Relaxed structures: amorphous SiO2/HfO2 with an oxide layer of 75% Tb and 25% W

Each slab has the added oxide between SiO2 below and HfO2 above. Learned potentials melted, quenched and relaxed it. DFT then relaxed only its middle, for up to 12 steps.

A slab (Hf24O111Si24Tb6W2), relaxed in r2SCAN:
167
Lattice="10.5 0 0 0 10.5 0 0 0 30" pbc="T T F"
O 9.397 2.346 5.397
O 0.727 4.237 5.431
O 8.346 4.826 5.404
Si 9.644 3.925 5.799
O 1.41 1.772 5.867
O 10.32 10.194 5.888
O 6.551 6.678 6.011
O 3.377 3.662 6.074
Si 10.37 1.303 6.183
Si 1.814 3.294 6.277
O 2.364 9.515 6.392
Si 7.235 5.285 6.521
O 4.699 8.564 6.616
O 6.019 4.172 6.666
Si 0.819 9.331 6.843
O 4.219 6.012 6.936
Si 5.361 7.169 7.003
Si 4.443 4.417 7.058
O 0.429 7.787 7.171
O 9.6 4.135 7.386
Si 3.451 9.07 7.52
O 9.992 1.498 7.765
O 1.483 3.366 7.875
O 7.773 5.666 8.03
O 0.869 9.965 8.343
O 2.749 7.837 8.358
Si 0.24 4.218 8.504
Si 1.226 7.245 8.52
O 5.928 7.349 8.531
O 4.053 10.207 8.523
O 4.112 3.984 8.583
O 0.948 5.666 8.616
Si 10.428 0.563 9.018
Si 7.347 6.845 9.09
O 8.213 8.22 9.262
O 9.041 0.116 9.682
O 6.393 10.137 9.811
Si 4.841 0.115 9.864
O 4.823 1.734 9.954
Si 4.182 3.222 9.976
O 0.041 3.657 9.999
O 0.888 1.236 10.112
O 0.682 7.639 10.051
Si 7.891 9.587 10.118
O 2.683 3.166 10.554
O 7.251 6.267 10.581
Si 1.151 2.692 10.746
O 5.159 4.229 10.781
O 4.033 9.922 11.084
O 9.626 5.968 11.614
Si 0.36 7.088 11.562
O 8.005 9.417 11.725
Si 8.011 6.053 11.998
O 1.78 6.514 12.19
O 0.958 2.662 12.309
Si 5.461 4.401 12.346
O 10.309 8.323 12.487
O 6.998 4.907 12.638
Si 3.665 9.678 12.638
O 5.252 2.853 12.854
O 4.285 5.428 12.911
O 3.797 8.06 12.991
Si 8.79 8.699 12.972
Si 3.114 6.571 13.136
O 7.956 7.266 13.083
O 2.392 10.34 13.303
O 4.933 0.016 13.405
Si 0.398 2.641 13.833
Si 5.239 1.615 13.879
O 10.021 3.968 14.034
O 10.155 1.227 14.136
O 8.547 9.51 14.341
O 6.667 1.284 14.529
O 2.608 6.134 14.667
O 1.628 2.645 14.954
O 4.243 2.049 15.09
Tb 6.338 9.521 15.096
O 5.943 7.263 15.293
Tb 2.471 0.416 15.39
O 5.591 4.358 15.459
O 10.405 7.051 15.631
O 2.254 8.597 15.566
Hf 9.297 0.692 15.83
Tb 3.153 3.989 15.805
Tb 9.607 4.575 15.967
O 8.556 2.543 16.143
W 1.57 7.071 16.115
W 5.913 5.886 16.363
O 4.632 10.227 16.432
Tb 6.408 2.232 16.521
O 0.552 0.071 16.565
O 7.693 5.446 16.689
O 7.576 10.424 16.659
O 1.245 5.064 16.756
O 4.145 5.853 16.966
O 3.415 3.307 17.877
O 1.648 7.47 17.91
O 2.571 0.377 18.348
O 9.461 1.063 18.308
O 6.222 3.734 18.313
O 9.513 3.833 18.281
O 6.13 1.099 18.432
O 6.109 6.256 18.388
O 6.19 8.97 18.437
O 9.475 9.017 18.445
Hf 4.523 10.226 18.439
O 9.504 6.297 18.555
Hf 0.634 10.242 18.628
Hf 0.668 5.081 18.795
Hf 7.817 10.166 18.777
Hf 4.421 4.841 18.911
Hf 7.873 4.991 18.854
O 2.589 5.523 19.188
O 4.061 8.597 19.614
Tb 2.678 2.194 19.817
Hf 9.594 2.362 19.906
O 0.824 3.473 19.957
Hf 2.502 7.397 20.001
Hf 6.054 7.647 19.991
Hf 9.577 7.701 20.022
Hf 6.126 2.34 20.058
O 0.942 8.751 20.056
O 7.881 3.509 20.25
O 0.662 0.932 20.322
O 7.799 8.755 20.324
O 4.504 0.855 20.352
O 7.841 0.964 20.419
O 4.492 3.494 20.355
O 7.733 6.244 20.442
O 0.658 6.27 20.504
O 4.499 6.271 20.493
O 2.58 2.116 22.106
O 6.081 2.117 22.107
O 9.574 2.119 22.109
O 2.58 7.367 22.118
O 6.081 7.369 22.12
O 9.573 7.371 22.121
O 2.583 4.842 22.31
O 6.084 4.843 22.312
O 9.583 4.844 22.314
O 2.582 10.089 22.304
O 6.083 10.089 22.307
O 9.581 10.091 22.307
Hf 0.832 0.705 22.59
Hf 4.334 0.704 22.59
Hf 7.831 0.707 22.592
Hf 0.832 5.957 22.604
Hf 4.334 5.956 22.603
Hf 7.832 5.96 22.607
Hf 2.583 3.367 23.692
Hf 6.083 3.366 23.695
Hf 9.582 3.368 23.696
Hf 2.582 8.622 23.699
Hf 6.082 8.622 23.701
Hf 9.581 8.624 23.702
O 0.831 2.074 24.06
O 4.332 2.073 24.062
O 7.83 2.074 24.067
O 0.836 4.514 24.127
O 4.332 4.513 24.125
O 7.834 4.515 24.128
O 0.829 7.328 24.074
O 4.331 7.327 24.075
O 7.829 7.328 24.082
O 0.833 9.77 24.121
O 4.331 9.769 24.122
O 7.832 9.771 24.124

A slab (Hf24O111Si24Tb6W2), relaxed in r2SCAN:
167
Lattice="10.5 0 0 0 10.5 0 0 0 30" pbc="T T F"
O 9.19 0.723 5.419
O 6.332 1.3 5.398
O 3.861 0.31 5.561
O 1.359 10.039 5.645
O 3.289 8.157 5.825
O 3.444 5.372 5.978
Si 7.74 1.018 6.172
Si 2.856 9.693 6.207
Si 10.483 0.13 6.29
Si 4.929 1.329 6.252
O 4.402 2.863 6.332
Si 3.821 6.833 6.604
O 5.456 6.79 6.621
Si 3.469 4.04 6.927
O 7.414 4.981 6.891
O 1.947 3.514 6.977
O 8.003 7.577 6.987
O 7.447 10.14 6.954
O 9.841 3.925 7.125
O 0.426 1.409 7.16
O 7.867 2.301 7.159
O 9.927 9.384 7.163
Si 6.879 6.454 7.316
Si 0.567 2.962 7.551
Si 8.284 3.799 7.587
Si 8.409 9.022 7.592
O 5.157 0.792 7.785
O 3.045 9.826 7.838
O 3.082 6.84 8.082
O 3.98 4.497 8.432
O 5.314 8.679 8.605
Si 4.472 10.071 8.611
O 6.716 6.516 8.935
O 0.556 2.949 9.169
O 8.104 3.951 9.178
O 8.279 9.181 9.184
Si 3.479 5.812 9.284
Si 5.768 7.568 9.723
O 2.287 5.353 10.247
O 4.534 6.637 10.225
O 4.194 10.372 10.188
O 2.301 1.502 10.638
Si 0.885 2.257 10.586
Si 7.562 4.018 10.672
Si 7.992 9.127 10.753
O 6.57 8.338 10.905
O 6.029 3.595 10.989
O 10.278 1.186 11.101
O 7.891 0.141 11.322
Si 2.997 0.166 11.269
O 7.709 5.521 11.31
O 0.068 6.033 11.36
O 8.416 2.891 11.454
Si 1.346 5.055 11.513
O 9.175 8.33 11.516
O 0.913 3.508 11.614
O 1.964 9.472 11.569
Si 8.826 1.385 11.803
Si 9.917 7.146 12.317
Si 5.758 3.408 12.604
O 3.482 0.417 12.846
O 4.216 3.913 12.774
Si 7.305 5.878 12.865
O 2.062 5.29 12.953
O 6.032 1.94 13.138
O 6.189 6.938 13.293
O 8.918 1.346 13.407
O 6.769 4.438 13.429
O 8.785 6.5 13.36
O 0.522 7.661 13.382
Tb 1.771 9.479 13.7
W 3.001 4.234 14.216
Tb 4.912 0.772 14.444
O 10.104 9.796 14.513
Si 8.986 0.469 14.729
O 3.904 2.691 14.966
O 1.59 3.614 15.13
Tb 5.132 7.172 15.1
O 3.614 5.553 15.194
O 3.692 8.947 15.189
O 7.473 10.328 15.158
Tb 9.893 7.577 15.333
O 8.739 5.808 15.927
O 9.408 1.336 16.021
O 1.719 0.245 16.143
O 7.023 7.917 16.066
O 1.133 6.873 16.352
O 5.898 5.622 16.597
Si 7.531 9.375 16.562
O 4.326 0.667 16.765
Tb 2.61 2.379 16.8
O 9.112 9.195 16.931
Hf 3.079 9.513 17.107
W 7.536 5.887 17.195
Hf 10.483 0.295 17.311
O 6.675 10.042 17.73
O 2.957 4.344 17.79
O 3.498 7.534 17.846
Hf 2.026 6.126 17.893
O 8.095 4.443 18.093
O 1.2 9.254 18.128
O 0.845 1.887 18.173
O 5.702 3.312 18.301
Hf 5.635 1.215 18.36
O 7.831 7.203 18.456
O 3.712 1.997 18.938
O 7.507 1.764 19.005
O 3.723 9.709 19.12
O 0.583 6.89 19.265
O 9.791 0.176 19.448
Hf 4.247 4.085 19.462
O 0.573 4.095 19.68
Hf 7.336 3.619 19.796
O 6.048 5.46 19.768
O 3.235 5.873 19.813
Hf 3.87 7.782 19.944
Hf 0.483 9.037 19.963
Hf 0.461 2.064 20.127
O 5.573 0.509 20.267
Hf 7.315 6.883 20.356
O 1.59 0.239 20.505
Hf 3.498 0.864 20.541
Tb 7.789 0.324 20.568
O 8.637 5.324 20.6
Hf 0.065 5.604 20.651
O 5.7 8.085 20.803
O 9.059 8.313 20.835
O 9.043 2.61 20.858
O 2.316 2.694 20.907
O 5.577 3.179 20.886
O 2.172 8.238 20.896
O 0.369 1.57 22.494
O 3.866 1.571 22.496
O 7.368 1.57 22.496
O 0.37 6.821 22.499
O 3.867 6.82 22.5
O 7.365 6.822 22.5
O 0.367 4.092 22.687
O 3.867 4.093 22.692
O 7.368 4.093 22.69
O 0.367 9.342 22.69
O 3.87 9.345 22.689
O 7.366 9.342 22.693
Hf 2.116 2.974 22.98
Hf 5.617 2.975 22.98
Hf 9.117 2.974 22.98
Hf 2.118 8.225 22.983
Hf 5.616 8.223 22.986
Hf 9.117 8.224 22.984
Hf 0.368 0.309 24.076
Hf 3.869 0.309 24.078
Hf 7.368 0.308 24.079
Hf 0.368 5.558 24.078
Hf 3.867 5.558 24.081
Hf 7.367 5.558 24.079
O 5.618 1.593 24.447
O 9.117 1.594 24.449
O 2.116 1.598 24.453
O 2.115 4.407 24.507
O 5.618 4.403 24.509
O 9.118 4.405 24.507
O 2.117 6.849 24.455
O 5.614 6.844 24.455
O 9.117 6.845 24.453
O 2.119 9.659 24.506
O 5.616 9.652 24.514
O 9.118 9.655 24.51

A slab (Hf24O111Si24Tb6W2), relaxed in r2SCAN:
167
Lattice="10.5 0 0 0 10.5 0 0 0 30" pbc="T T F"
O 3.067 4.83 5.459
O 4.667 7.1 5.527
O 5.625 4.54 5.579
O 2.52 8.545 5.654
O 5.421 1.825 5.839
O 1.335 2.779 5.868
O 0.708 10.421 5.911
Si 4.436 5.567 5.973
O 0.04 7.7 5.988
O 4.965 9.688 5.971
O 9.241 5.176 6.099
O 7.597 3.036 6.338
Si 4.02 8.399 6.263
O 3.071 0.876 6.36
Si 5.995 3.208 6.443
Si 1.106 8.886 6.371
Si 1.522 1.25 6.474
Si 2.011 4.146 6.501
Si 4.64 0.647 6.605
Si 10.241 6.297 6.766
O 1.077 5.396 6.955
Si 8.636 4.002 7.068
O 4.352 5.691 7.593
O 9.753 3.099 7.809
O 2.792 3.655 7.854
O 3.855 8.33 7.893
O 1.115 1.322 8.019
O 5.402 3.393 7.968
O 1.316 8.785 7.998
O 5.012 0.699 8.189
O 7.817 4.798 8.225
O 9.558 6.74 8.186
Si 4.153 4.334 8.452
Si 10.461 2.067 8.827
Si 2.661 8.774 8.915
Si 8.626 5.834 9.154
O 2.971 10.238 9.531
Si 4.287 0.678 9.601
O 9.479 0.951 9.585
O 0.691 2.836 10.045
O 4.055 4.775 9.975
O 7.603 6.712 10.052
O 3.782 2.101 10.228
O 9.604 5.122 10.243
O 2.57 7.781 10.167
O 5.402 0.078 10.603
Si 9.326 0.404 11.128
Si 4.362 5.125 11.516
O 9.342 9.313 11.498
Si 0.562 2.542 11.624
Si 7.212 6.51 11.617
O 5.797 5.796 11.656
Si 3.008 7.811 11.73
O 8.016 1.046 11.824
Si 3.518 2.343 11.83
O 0.194 0.965 11.891
Si 9.746 5.043 11.876
O 4.352 8.686 12.024
O 3.314 6.236 12.073
Si 4.905 10.192 12.091
O 2.01 2.697 12.295
O 9.912 3.454 12.254
O 4.345 3.671 12.281
O 3.723 0.818 12.432
O 8.263 5.535 12.415
O 7.295 7.939 12.381
O 0.432 5.797 12.58
O 1.91 8.501 12.68
Si 8.654 8.715 12.882
O 6.018 10.414 13.18
Si 7.423 0.735 13.34
O 9.447 7.688 13.813
O 8.37 9.983 13.872
Tb 1.625 0.201 14.017
O 7.245 1.991 14.242
Tb 1.13 7.161 14.158
O 6.027 6.147 14.444
O 3.151 1.668 14.853
O 3.137 6.52 14.884
O 0.065 1.109 15.004
Tb 8.153 6.343 15.134
O 1.046 9.044 15.308
W 4.659 5.946 15.561
O 8.622 4.37 15.762
O 2.039 3.947 15.943
O 4.7 4.199 15.995
Tb 6.932 2.839 16.202
Tb 10.344 2.92 16.201
W 3.162 2.593 16.384
Tb 9.951 9.787 16.583
O 8.744 7.654 16.714
O 8.638 1.603 16.893
O 4.918 1.875 16.858
O 5.105 6.995 16.881
O 1.763 1.562 16.992
O 3.27 3.057 18.432
O 0.134 8.428 18.425
O 6.891 3.03 18.511
O 10.398 3.034 18.513
O 10.351 0.47 18.626
O 6.931 5.762 18.604
O 3.316 5.78 18.689
O 10.403 5.864 18.666
Hf 8.58 7.09 18.748
O 3.353 8.26 18.685
O 6.796 8.257 18.677
O 6.848 0.53 18.76
O 3.369 0.583 18.879
Hf 5.128 1.736 18.973
Hf 8.586 1.763 18.968
Hf 5.111 7.102 19.024
Hf 1.605 1.764 19.072
Hf 1.651 7.094 19.074
Hf 3.357 4.41 20.149
Hf 6.903 4.429 20.127
Hf 10.341 4.455 20.14
O 8.706 8.477 20.241
Hf 3.388 9.613 20.235
Hf 6.876 9.613 20.199
Hf 10.399 9.612 20.19
O 5.088 3.266 20.298
O 1.622 3.278 20.408
O 8.631 3.265 20.359
O 1.607 8.46 20.544
O 5.111 8.493 20.509
O 8.661 0.488 20.631
O 5.141 5.766 20.606
O 8.619 5.775 20.585
O 1.548 0.496 20.662
O 5.152 0.497 20.667
O 1.611 5.779 20.65
O 3.371 4.607 22.315
O 6.871 4.608 22.313
O 10.374 4.609 22.313
O 3.371 9.857 22.313
O 6.873 9.858 22.31
O 10.373 9.859 22.311
O 3.373 1.885 22.507
O 6.872 1.885 22.506
O 10.374 1.886 22.506
O 3.373 7.134 22.51
O 6.874 7.135 22.506
O 10.374 7.136 22.507
Hf 1.622 0.772 22.797
Hf 5.122 0.772 22.795
Hf 8.623 0.773 22.795
Hf 1.622 6.021 22.799
Hf 5.123 6.021 22.798
Hf 8.623 6.022 22.797
Hf 3.373 3.357 23.897
Hf 6.873 3.357 23.896
Hf 10.374 3.357 23.896
Hf 3.374 8.607 23.897
Hf 6.874 8.608 23.894
Hf 10.373 8.609 23.896
O 1.624 2.21 24.321
O 5.123 2.212 24.321
O 8.622 2.21 24.32
O 1.62 4.652 24.273
O 5.122 4.653 24.272
O 8.623 4.651 24.269
O 1.623 7.461 24.322
O 5.125 7.463 24.32
O 8.623 7.461 24.321
O 1.621 9.903 24.27
O 5.124 9.903 24.269
O 8.621 9.902 24.267

A slab (Hf24O111Si24Tb6W2), relaxed in r2SCAN:
167
Lattice="10.5 0 0 0 10.5 0 0 0 30" pbc="T T F"
O 4.816 9.271 5.383
O 5.303 1.534 5.51
O 2.946 6.941 5.607
O 7.318 10.379 5.595
O 1.127 8.597 5.698
O 5.71 4.229 5.811
Si 5.718 0.02 5.957
O 1.994 0.681 6.027
O 5.503 6.865 6.091
Si 4.252 7.87 6.099
O 0.053 6.23 6.174
O 7.854 5.862 6.309
Si 1.434 7.113 6.292
O 9.991 10.393 6.301
Si 5.011 2.874 6.392
O 3.381 3.003 6.358
O 0.699 2.908 6.467
Si 1.025 9.971 6.526
Si 8.499 0.38 6.607
O 8.59 2.023 6.584
Si 6.28 5.552 6.598
Si 2.096 2.129 6.783
Si 9.253 5.872 7.142
Si 9.8 2.844 7.314
O 5.594 0.103 7.58
O 3.852 8.416 7.566
O 9.397 4.352 7.68
O 5.571 2.79 7.936
O 1.685 7.072 7.912
O 8.112 10.235 8.05
O 1.512 9.627 8.056
O 6.005 5.307 8.199
O 2.183 1.842 8.387
O 9.069 6.907 8.405
Si 2.499 8.381 8.448
O 10.091 1.973 8.651
Si 6.66 10.375 8.762
Si 5.738 3.947 9.075
O 6.279 8.967 9.427
Si 0.979 1.746 9.475
O 6.642 1.003 9.903
O 4.369 3.944 9.936
Si 9.133 7.222 10.018
O 2.913 8.227 9.991
O 6.994 3.777 10.088
O 0.925 0.338 10.273
O 9.928 8.626 10.337
O 1.128 2.891 10.596
O 9.87 5.958 10.728
O 7.702 7.388 10.829
Si 6.492 8.492 10.945
O 8.991 0.61 11.036
Si 10.226 10.068 11.017
Si 7.409 0.771 11.318
O 3.502 5.945 11.304
Si 3.537 7.569 11.366
Si 4.1 4.469 11.455
O 5.136 7.889 11.511
Si 6.987 3.693 11.719
O 6.941 9.794 11.852
O 7.123 2.115 12.17
Si 1.433 3.152 12.157
O 5.567 4.354 12.178
Si 9.683 5.348 12.229
O 2.989 3.592 12.259
O 8.304 4.452 12.295
O 0.389 4.312 12.645
O 2.688 8.064 12.598
O 0.124 9.9 12.605
O 1.143 1.854 13.094
O 9.7 6.552 13.298
Si 0.387 0.583 13.799
Tb 1.077 8.116 13.992
O 9.526 1.083 14.506
O 5.605 2.96 14.606
O 6.932 5.345 14.569
Tb 7.903 7.383 14.588
O 6.276 8.789 14.629
O 1.177 10.2 14.883
Tb 9.434 3.171 15.377
O 9.818 8.25 15.364
W 6.052 4.221 15.659
O 1.777 7 15.851
O 4.45 0.75 16.144
O 4.611 5.301 16.066
O 0.247 4.661 16.181
Hf 5.728 9.663 16.235
O 7.637 3.663 16.561
O 8.313 6.513 16.61
Hf 10.358 6.628 16.709
Tb 9.862 10.226 16.664
O 10.284 2.168 17.012
Hf 3.283 6.491 17.025
O 7.605 9.391 16.982
O 4.702 8.172 17.09
O 2.606 2.565 17.278
O 5.373 3.081 17.409
W 4.127 1.757 17.691
O 9.853 8.217 18.004
Hf 0.801 3.644 18.061
Hf 7.72 7.69 18.172
O 5.505 0.163 18.317
O 2.625 5.121 18.344
O 0.102 5.715 18.453
O 2.917 0.06 18.552
O 6.529 5.999 18.617
O 2.672 7.646 18.574
O 9.891 0.05 18.804
Tb 7.244 3.795 18.853
Hf 4.167 8.967 19.021
O 9.494 3.683 19.222
O 4.163 2.102 19.544
O 6.256 8.538 19.468
O 1.234 2.302 19.663
O 7.389 1.853 19.783
O 8.582 7.347 19.994
Hf 10.049 8.897 19.999
Hf 6.411 0.208 20.192
Tb 9.633 1.613 20.249
Hf 2.54 6.222 20.194
Hf 2.586 1.022 20.298
Hf 9.789 5.625 20.303
Hf 5.925 6.505 20.476
O 0.77 7.339 20.455
O 4.173 7.534 20.509
O 4.556 5.077 20.734
O 1.095 4.814 20.833
O 7.847 4.928 20.8
O 8.225 9.987 20.797
O 1.008 10.182 20.82
O 4.445 10.195 20.772
O 2.765 0.848 22.427
O 6.261 0.845 22.428
O 9.765 0.844 22.433
O 2.767 6.098 22.435
O 6.263 6.095 22.438
O 9.762 6.094 22.437
O 2.76 3.571 22.63
O 6.261 3.57 22.629
O 9.766 3.567 22.628
O 2.761 8.823 22.632
O 6.264 8.817 22.628
O 9.762 8.819 22.624
Hf 1.012 4.683 22.922
Hf 4.511 4.685 22.922
Hf 8.014 4.684 22.92
Hf 1.011 9.934 22.914
Hf 4.514 9.932 22.915
Hf 8.012 9.933 22.914
Hf 2.762 2.095 24.014
Hf 6.261 2.097 24.012
Hf 9.763 2.098 24.015
Hf 2.762 7.348 24.019
Hf 6.263 7.346 24.019
Hf 9.763 7.35 24.017
O 1.02 0.802 24.387
O 4.514 0.802 24.387
O 8.005 0.805 24.384
O 1.011 3.242 24.447
O 4.508 3.242 24.443
O 8.014 3.244 24.44
O 1.019 6.055 24.391
O 4.513 6.052 24.397
O 8.014 6.054 24.393
O 1.008 8.495 24.441
O 4.514 8.492 24.441
O 8.013 8.496 24.441

A slab (Hf24O111Si24Tb6W2), relaxed in r2SCAN:
167
Lattice="10.5 0 0 0 10.5 0 0 0 29" pbc="T T F"
O 3.835 1.949 5.1
O 5.42 7.312 5.099
O 4.566 9.791 5.182
O 4.214 4.76 5.347
O 7.179 9.641 5.26
O 2.009 0.063 5.533
O 2.869 7.014 5.638
O 0.617 8.298 5.59
O 9.753 10.49 5.592
Si 3.579 0.453 5.743
O 0.619 5.64 5.726
Si 5.799 8.831 5.665
Si 4.319 6.324 5.842
O 7.817 1.751 5.949
Si 3.627 3.347 5.946
Si 8.202 0.136 6.072
O 2.006 3.444 6.123
Si 0.658 9.84 6.088
O 9.778 3.491 6.234
Si 1.352 7.005 6.186
Si 0.667 4.243 6.556
Si 8.435 2.931 6.934
O 3.978 0.544 7.321
O 4.425 3.103 7.341
O 5.976 8.555 7.258
O 4.625 6.351 7.445
O 7.401 4.099 7.457
O 0.725 9.852 7.697
O 8.092 10.269 7.667
O 1.272 7.04 7.82
Si 4.677 1.736 8.18
O 0.771 4.534 8.155
O 8.822 2.155 8.301
Si 5.634 7.336 8.271
O 6.238 1.427 8.504
Si 7.788 0.97 8.715
O 6.863 6.361 8.72
Si 1.234 5.91 8.945
Si 7.333 4.792 8.975
Si 1.268 9.869 9.213
O 1.748 0.89 9.43
O 2.51 8.834 9.399
O 8.844 4.758 9.543
O 4.009 2.029 9.582
O 2.707 6.101 9.63
O 4.868 7.797 9.656
O 0.193 6.357 10.122
O 8.037 0.662 10.247
O 6.508 4.014 10.198
Si 3.242 7.596 10.15
O 0.133 9.645 10.3
Si 2.709 1.673 10.43
O 8.434 8.392 10.689
Si 9.519 5.444 10.843
O 2.017 3.034 10.968
O 10.175 2.006 11.337
Tb 6.495 8.372 11.506
Si 9.682 9.016 11.461
Si 8.78 1.24 11.567
O 3.16 0.786 11.709
Si 6.481 3.295 11.692
O 3.023 7.592 11.714
O 5.19 2.363 11.834
O 0.11 4.581 11.776
Si 0.715 3.069 11.948
O 8.421 5.874 11.887
O 5.597 10.221 12.043
O 7.792 2.424 12.111
O 5.55 6.627 12.305
Si 4.647 0.924 12.4
O 0.063 8.066 12.395
O 9.105 10.37 12.385
Tb 1.427 6.515 12.71
O 6.274 4.315 12.986
Si 5.109 5.474 13.274
O 7.819 8.243 13.407
O 1.134 2.892 13.47
O 3.589 4.981 13.544
O 4.342 1.169 13.987
Tb 7.89 6.069 13.974
O 9.987 6.073 14.492
Tb 2.929 2.872 14.558
O 5.526 6.01 14.804
O 2.008 6.912 14.864
W 8.1 9.313 14.905
O 6.292 9.684 14.893
O 10.005 8.932 15.073
O 8.37 0.51 15.541
Hf 3.735 6.245 15.717
Tb 4.44 10.217 15.742
Hf 0.214 7.265 15.754
O 2.813 1.267 16.094
O 7.866 7.941 16.092
O 3.033 4.421 16.235
O 8.104 4.867 16.168
O 3.653 8.258 16.363
O 9.79 6.906 17.564
Tb 8.101 1.043 17.671
O 4.353 6.082 17.713
O 9.178 3.032 17.762
O 6.625 3.217 17.765
O 6.693 9.711 17.841
W 7.984 4.494 17.851
O 1.804 6.5 17.884
O 1.49 9.833 17.935
O 9.314 9.758 17.886
Hf 2.468 1.224 18.008
O 1.369 2.99 17.96
O 7.156 6.243 18.152
Hf 8.15 8.139 18.184
Hf 2.844 8.312 18.235
O 4.023 10.313 18.211
Hf 2.852 4.546 18.292
O 3.885 2.625 18.461
O 9.408 4.866 19.254
Hf 0.009 2.975 19.416
Hf 5.503 6.335 19.41
Hf 0.243 6.505 19.364
Hf 5.554 9.783 19.436
O 9.493 1.206 19.517
Hf 5.507 3.036 19.519
O 4.326 8.07 19.539
Hf 0.076 9.921 19.452
O 6.414 1.178 19.8
O 4.262 4.72 19.791
O 9.491 8.103 19.785
O 1.509 1.153 19.907
O 6.809 4.583 19.911
O 1.442 4.71 19.883
O 6.796 8.136 19.894
O 1.54 8.168 19.911
O 0.328 2.904 21.571
O 5.574 2.92 21.57
O 0.332 6.407 21.573
O 5.577 6.41 21.57
O 0.325 9.913 21.566
O 5.576 9.907 21.563
O 2.853 2.914 21.77
O 8.102 2.913 21.765
O 2.856 6.411 21.766
O 8.107 6.408 21.759
O 2.853 9.912 21.758
O 8.099 9.909 21.769
Hf 1.74 8.162 22.05
Hf 1.737 1.161 22.052
Hf 6.99 1.162 22.052
Hf 1.74 4.662 22.057
Hf 6.986 4.662 22.055
Hf 6.989 8.157 22.051
Hf 4.323 9.911 23.146
Hf 4.324 2.913 23.156
Hf 9.574 2.909 23.154
Hf 4.325 6.412 23.155
Hf 9.573 6.408 23.153
Hf 9.576 9.909 23.151
O 0.367 1.157 23.525
O 5.616 1.163 23.518
O 0.366 4.657 23.527
O 5.617 4.665 23.53
O 0.367 8.164 23.519
O 5.617 8.162 23.523
O 3.176 1.16 23.577
O 8.427 1.162 23.579
O 3.176 4.665 23.587
O 8.425 4.662 23.581
O 3.176 8.165 23.577
O 8.427 8.155 23.579
